Relaxed structures from a DFT study of an adlayer of dmap on Ni/Si-terminated NiSi(010) (axes b < a < c)

They can include metastable forms and reference structures, such as a clean host or a free molecule. Learned potentials proposed many of the starting structures, and made any amorphous part.

A slab (25 C, 60 H, 5 N, 40 Ni, 5 O and 40 Si atoms), relaxed in rev-vdW-DF2 with the first 32 atoms held:
175
Lattice="11.2008 0 0 -5.6004 10.3126 0 0 0 27.5" pbc="T T F"
Ni 1.742 0.04 6
Ni 7.342 0.04 6
Si -0.473 0.931 6
Si 5.128 0.931 6
Ni 1.058 2.618 6
Ni 6.659 2.618 6
Si 3.273 3.509 6
Si 8.873 3.509 6
Ni 1.742 5.196 6
Ni 7.343 5.196 6
Si -0.473 6.087 6
Si 5.128 6.087 6
Ni 1.058 7.774 6
Ni 6.659 7.774 6
Si -2.328 8.666 6
Si 3.273 8.666 6
Si 2.328 1.647 7.682
Si 7.928 1.647 7.682
Ni -1.058 2.538 7.682
Ni 4.542 2.538 7.682
Si 0.473 4.225 7.682
Si 6.073 4.225 7.682
Ni -1.742 5.117 7.682
Ni 3.858 5.117 7.682
Si -3.273 6.803 7.682
Si 2.328 6.803 7.682
Ni -1.058 7.695 7.682
Ni 4.542 7.695 7.682
Si 0.473 9.382 7.682
Si 6.073 9.382 7.682
Ni -1.742 10.273 7.682
Ni 3.858 10.273 7.682
Si -0.478 0.992 9.348
Si 5.137 0.981 9.332
Ni 1.768 5.19 9.32
Si -0.449 6.053 9.336
Si -2.364 8.702 9.312
Ni 1.726 0.071 9.382
Ni 7.35 0.058 9.367
Ni 6.664 2.643 9.355
Ni 1.061 2.657 9.38
Si 3.318 3.543 9.379
Si 8.913 3.506 9.383
Ni 7.351 5.178 9.365
Si 5.118 6.068 9.359
Ni 1.075 7.757 9.403
Ni 6.631 7.776 9.357
Si 3.265 8.634 9.366
Si -3.175 6.784 10.914
Ni -1.057 7.707 10.907
Ni 3.882 0.049 11.015
Ni 9.44 0.002 10.97
Si 2.358 1.685 10.991
Si 7.972 1.721 11.015
Si 6.068 4.196 11.04
Si 0.381 9.439 10.953
Si 5.924 9.379 10.961
Ni 4.527 2.555 11.125
Si 0.478 4.28 11.062
Ni -1.68 5.077 11.066
Si 2.282 6.575 11.111
Ni 4.533 7.59 11.083
Ni -1.1 2.553 11.186
Ni 3.941 5.103 11.161
Si 3.048 8.658 12.337
Ni 1.667 0.067 12.373
Ni 7.294 0.115 12.412
Ni 7.434 5.229 12.389
Ni 0.99 7.82 12.361
Ni 6.722 7.827 12.363
Si -2.426 8.716 12.42
Ni 1.011 2.61 12.471
Si 3.01 3.563 12.541
Ni 6.76 2.687 12.583
Si -0.462 0.881 12.741
Si -0.632 6.251 12.661
Si 5.197 0.966 12.759
Si 5.382 6.081 12.781
Si 8.907 3.586 12.903
Ni 1.417 5.238 12.89
O -1.352 6.631 14.152
O 4.549 0.735 14.317
O 10.056 0.69 14.262
H 6.288 2.701 14.519
O -1.729 3.758 14.507
O 5.222 5.803 14.451
H 4.738 3.586 14.565
H 0.375 7.69 14.626
H -4.241 7.884 14.611
H 2.328 7.154 14.737
H 4.921 9.049 14.655
H 2.345 9.369 14.738
H -4.318 10.02 14.67
H 3.415 5.761 14.859
H 2.226 1.157 14.95
H 7.959 1.694 14.983
N 1.391 5.299 15.017
C 5.376 2.894 15.126
C -0.402 7.066 15.134
H 2.624 3.604 15.248
H 7.581 4.154 15.228
C 4.44 9.903 15.169
C 2.506 6.207 15.256
H 7.632 6.421 15.323
H 0.867 3.279 15.434
C 1.717 0.333 15.463
C 4.665 1.612 15.452
C 6.89 7.213 15.488
C 8.507 3.672 15.595
C 1.678 3.993 15.643
C 5.506 6.624 15.606
H -1.543 8.8 15.635
C 3.025 9.5 15.594
H 3.636 1.884 15.74
C 0.234 5.838 15.747
H 4.747 7.422 15.651
H -0.506 5.043 15.794
C 8.287 2.221 15.889
H 5.708 3.39 16.041
H -3.134 10.026 15.996
H 9.259 1.81 16.169
C -1.083 7.949 16.154
H 3.071 8.557 16.154
H 6.119 0.249 16.269
N 0.681 0.83 16.345
H 2.61 6.398 16.342
H 2.593 10.25 16.261
H -4.038 7.794 16.377
C 5.197 10.206 16.486
C 5.251 0.82 16.634
H 7.546 2.09 16.689
H 1.762 4.122 16.743
H -2.205 5.494 16.663
H -1.862 7.421 16.718
H 4.432 5.147 16.766
H 0.589 6.067 16.772
C -2.408 4.446 16.905
H 6.189 5.038 16.89
C 5.348 5.744 16.878
H -0.336 8.329 16.866
H 5.527 9.226 16.907
H 4.488 0.084 16.958
H 10.094 0.308 17.225
H 7.806 4.436 17.419
H 2.004 1.978 17.486
C 1.22 1.224 17.629
H 4.106 3.023 17.675
N 5.684 1.623 17.781
N -1.395 3.993 17.878
H 1.675 0.367 18.185
H 9.154 1.986 18.168
H -0.75 5.986 18.223
N 5.295 6.37 18.19
H 3.859 7.99 18.152
H 7.181 0.241 18.317
H 0.433 1.669 18.252
C 4.608 2.378 18.409
H 3.207 6.335 18.368
H 7.375 6.448 18.414
H 6.613 8.064 18.451
C 4.059 6.993 18.604
C 9.319 2.908 18.729
C 6.48 6.997 18.735
C 6.321 0.761 18.767
C -1.054 5.095 18.78
H 3.844 1.717 18.876
H 5.028 3.03 19.191
H 8.36 3.184 19.228
H 0.023 10.301 19.167
H -0.22 4.791 19.431
H -1.909 5.379 19.437
H -1.14 2.706 19.517
H 6.682 1.365 19.612
H 4.079 7.134 19.698
H 6.436 6.962 19.838

A slab (40 Ni and 40 Si atoms), relaxed in rev-vdW-DF2 with the first 32 atoms held:
80
Lattice="11.2008 0 0 -5.6004 10.3126 0 0 0 27.5" pbc="T T F"
Ni 1.742 0.04 6
Ni 7.342 0.04 6
Si -0.473 0.931 6
Si 5.128 0.931 6
Ni 1.058 2.618 6
Ni 6.659 2.618 6
Si 3.273 3.509 6
Si 8.873 3.509 6
Ni 1.742 5.196 6
Ni 7.343 5.196 6
Si -0.473 6.087 6
Si 5.128 6.087 6
Ni 1.058 7.774 6
Ni 6.659 7.774 6
Si -2.328 8.666 6
Si 3.273 8.666 6
Si 2.328 1.647 7.682
Si 7.928 1.647 7.682
Ni -1.058 2.538 7.682
Ni 4.542 2.538 7.682
Si 0.473 4.225 7.682
Si 6.073 4.225 7.682
Ni -1.742 5.117 7.682
Ni 3.858 5.117 7.682
Si -3.273 6.803 7.682
Si 2.328 6.803 7.682
Ni -1.058 7.695 7.682
Ni 4.542 7.695 7.682
Si 0.473 9.382 7.682
Si 6.073 9.382 7.682
Ni -1.742 10.273 7.682
Ni 3.858 10.273 7.682
Si -0.462 0.94 9.35
Si -0.462 6.096 9.35
Si 5.139 6.096 9.35
Ni 1.746 0.049 9.358
Ni 7.347 0.049 9.358
Si 5.139 0.94 9.35
Ni 1.058 2.631 9.357
Ni 6.658 2.632 9.357
Si 3.265 3.517 9.351
Si 8.866 3.517 9.35
Ni 1.746 5.206 9.356
Ni 7.347 5.205 9.357
Ni 1.058 7.787 9.358
Ni 6.659 7.787 9.358
Si -2.335 8.673 9.352
Si 3.266 8.672 9.351
Si 2.334 1.645 11.043
Si 7.936 1.645 11.043
Ni -1.076 2.547 11.025
Ni 4.526 2.547 11.026
Si 0.466 4.221 11.04
Si 6.067 4.221 11.04
Ni -1.722 5.127 11.026
Ni 3.877 5.126 11.025
Si -3.265 6.798 11.043
Si 2.334 6.798 11.043
Ni -1.075 7.702 11.027
Ni 4.525 7.701 11.026
Si 0.464 9.377 11.04
Si 6.064 9.377 11.041
Ni -1.725 10.285 11.026
Ni 3.877 10.283 11.025
Ni 1.737 0.075 12.581
Ni 7.34 0.072 12.578
Ni 1.061 2.654 12.582
Ni 6.664 2.654 12.584
Ni 1.738 5.228 12.583
Ni 7.34 5.229 12.582
Ni 1.06 7.811 12.582
Ni 6.66 7.809 12.58
Si -0.395 0.919 12.662
Si 5.209 0.917 12.661
Si 3.193 3.49 12.669
Si 8.795 3.493 12.67
Si -0.393 6.074 12.665
Si 5.208 6.071 12.662
Si -2.411 8.649 12.665
Si 3.192 8.648 12.665
